Relaxed structures: Ag2POF5

In Ag2POF5, every Ag atom was replaced by Na, Cu or Au. Each began in the structure of Ag2POF5, and the atoms and the lattice relaxed within its symmetry.

Ag2POF5 (Imm2), relaxed in MS1 (VASP):
{"group": "Imm2", "cell": {"a": 6.079, "b": 7.817, "c": 6.287}, "sites": [["Ag", "4d", 0, 0.2388, 0.9976], ["F", "2a", 0, 0, 0.2997], ["F", "4c", 0.2212, 0.5, 0.0457], ["F", "4d", 0, 0.2109, 0.5458], ["O", "2a", 0, 0, 0.8161], ["P", "2a", 0, 0, 0.5672]]}

Ag2POF5 (Imm2), relaxed in r2SCANh (our DFT code):
{"group": "Imm2", "cell": {"a": 5.943, "b": 7.817, "c": 6.141}, "sites": [["Ag", "4d", 0, 0.2382, 0.0049], ["F", "2a", 0, 0, 0.2942], ["F", "4c", 0.2197, 0.5, 0.0433], ["F", "4d", 0, 0.2087, 0.5434], ["O", "2a", 0, 0, 0.8183], ["P", "2a", 0, 0, 0.5654]]}

Ag2POF5 (Imm2), relaxed in PBEsol+U (SIESTA) (doubtful: it relaxed to a cell whose proportions differ from the given one's by over 8%):
{"group": "Imm2", "cell": {"a": 5.845, "b": 7.921, "c": 5.95}, "sites": [["Ag", "4d", 0, 0.241, 0.0058], ["F", "2a", 0, 0, 0.2828], ["F", "4c", 0.2092, 0.5, 0.0425], ["F", "4d", 0, 0.2118, 0.5423], ["O", "2a", 0, 0, 0.8304], ["P", "2a", 0, 0, 0.5667]]}

Na2POF5 (Imm2), unstable to distortion according to a learned potential, relaxed in r2SCAN (our DFT code):
{"group": "Imm2", "cell": {"a": 5.98, "b": 7.155, "c": 6.093}, "sites": [["F", "2a", 0, 0, 0.2803], ["F", "4c", 0.2202, 0.5, 0.0304], ["F", "4d", 0, 0.2301, 0.5306], ["Na", "4d", 0, 0.2395, 0.0424], ["O", "2a", 0, 0, 0.8117], ["P", "2a", 0, 0, 0.5624]]}

Na2POF5 (Imm2), unstable to distortion according to a learned potential, relaxed in MS1 (VASP):
{"group": "Imm2", "cell": {"a": 6.064, "b": 7.099, "c": 6.123}, "sites": [["F", "2a", 0, 0, 0.2811], ["F", "4c", 0.2213, 0.5, 0.0313], ["F", "4d", 0, 0.2335, 0.5316], ["Na", "4d", 0, 0.2414, 0.039], ["O", "2a", 0, 0, 0.8121], ["P", "2a", 0, 0, 0.564]]}

Na2POF5 (Imm2), unstable to distortion according to a learned potential, relaxed in r2SCANh (our DFT code):
{"group": "Imm2", "cell": {"a": 5.967, "b": 7.127, "c": 6.088}, "sites": [["F", "2a", 0, 0, 0.2812], ["F", "4c", 0.2209, 0.5, 0.0306], ["F", "4d", 0, 0.2298, 0.5307], ["Na", "4d", 0, 0.2392, 0.042], ["O", "2a", 0, 0, 0.8111], ["P", "2a", 0, 0, 0.5622]]}

Na2POF5 (Imm2), unstable to distortion according to a learned potential, relaxed in HSE06 (our DFT code):
{"group": "Imm2", "cell": {"a": 6.059, "b": 7.147, "c": 6.157}, "sites": [["F", "2a", 0, 0, 0.2844], ["F", "4c", 0.2245, 0.5, 0.0317], ["F", "4d", 0, 0.2288, 0.532], ["Na", "4d", 0, 0.2386, 0.0387], ["O", "2a", 0, 0, 0.8093], ["P", "2a", 0, 0, 0.5626]]}

Na2POF5 (Imm2), unstable to distortion according to a learned potential, relaxed in PBEsol+U (SIESTA):
{"group": "Imm2", "cell": {"a": 5.918, "b": 7.362, "c": 5.974}, "sites": [["F", "2a", 0, 0, 0.2736], ["F", "4c", 0.213, 0.5, 0.0292], ["F", "4d", 0, 0.2289, 0.5296], ["Na", "4d", 0, 0.2415, 0.0434], ["O", "2a", 0, 0, 0.8197], ["P", "2a", 0, 0, 0.5635]]}

Cu2POF5 (Imm2), unstable to distortion according to a learned potential, relaxed in r2SCAN (our DFT code) (doubtful: it relaxed to a cell whose proportions differ from the given one's by over 8%):
{"group": "Imm2", "cell": {"a": 5.895, "b": 6.507, "c": 6.426}, "sites": [["Cu", "4d", 0, 0.2449, 0.968], ["F", "2a", 0, 0, 0.3153], ["F", "4c", 0.2092, 0.5, 0.0566], ["F", "4d", 0, 0.2475, 0.5555], ["O", "2a", 0, 0, 0.8163], ["P", "2a", 0, 0, 0.5694]]}

Au2POF5 (Imm2), held on the lattice of Ag2POF5, relaxed in PBEsol (our DFT code) (doubtful):
{"group": "Imm2", "cell": {"a": 6.015, "b": 7.696, "c": 6.245}, "sites": [["Au", "4d", 0, 0.2404, 0.9744], ["F", "2a", 0, 0, 0.3049], ["F", "4c", 0.2151, 0.5, 0.0576], ["F", "4d", 0, 0.2095, 0.5514], ["O", "2a", 0, 0, 0.8258], ["P", "2a", 0, 0, 0.5636]]}

Au2POF5 (Imm2), held on the lattice of Ag2POF5, relaxed in r2SCAN (our DFT code):
{"group": "Imm2", "cell": {"a": 5.948, "b": 7.834, "c": 6.129}, "sites": [["Au", "4d", 0, 0.2399, 0.9796], ["F", "2a", 0, 0, 0.3004], ["F", "4c", 0.2154, 0.5, 0.0559], ["F", "4d", 0, 0.2056, 0.549], ["O", "2a", 0, 0, 0.8279], ["P", "2a", 0, 0, 0.5637]]}

Au2POF5 (Imm2), held on the lattice of Ag2POF5, relaxed in MS1 (VASP):
{"group": "Imm2", "cell": {"a": 6.079, "b": 7.817, "c": 6.287}, "sites": [["Au", "4d", 0, 0.2383, 0.9747], ["F", "2a", 0, 0, 0.3061], ["F", "4c", 0.2186, 0.5, 0.0571], ["F", "4d", 0, 0.2074, 0.5512], ["O", "2a", 0, 0, 0.8244], ["P", "2a", 0, 0, 0.5647]]}

Au2POF5 (Imm2), held on the lattice of Ag2POF5, relaxed in r2SCANh (our DFT code):
{"group": "Imm2", "cell": {"a": 5.943, "b": 7.817, "c": 6.141}, "sites": [["Au", "4d", 0, 0.2395, 0.9798], ["F", "2a", 0, 0, 0.3018], ["F", "4c", 0.2169, 0.5, 0.0555], ["F", "4d", 0, 0.2054, 0.5491], ["O", "2a", 0, 0, 0.8263], ["P", "2a", 0, 0, 0.5641]]}

Au2POF5 (Imm2), held on the lattice of Ag2POF5, relaxed in HSE06 (our DFT code):
{"group": "Imm2", "cell": {"a": 6.109, "b": 7.8, "c": 6.372}, "sites": [["Au", "4d", 0, 0.2371, 0.9743], ["F", "2a", 0, 0, 0.3119], ["F", "4c", 0.2246, 0.5, 0.0561], ["F", "4d", 0, 0.206, 0.5523], ["O", "2a", 0, 0, 0.8186], ["P", "2a", 0, 0, 0.565]]}

Au2POF5 (Imm2), held on the lattice of Ag2POF5, relaxed in PBEsol+U (SIESTA) (doubtful: it relaxed to a cell whose proportions differ from the given one's by over 8%):
{"group": "Imm2", "cell": {"a": 5.846, "b": 7.921, "c": 5.95}, "sites": [["Au", "4d", 0, 0.2425, 0.9839], ["F", "2a", 0, 0, 0.2893], ["F", "4c", 0.2067, 0.5, 0.0551], ["F", "4d", 0, 0.2084, 0.5458], ["O", "2a", 0, 0, 0.8373], ["P", "2a", 0, 0, 0.565]]}
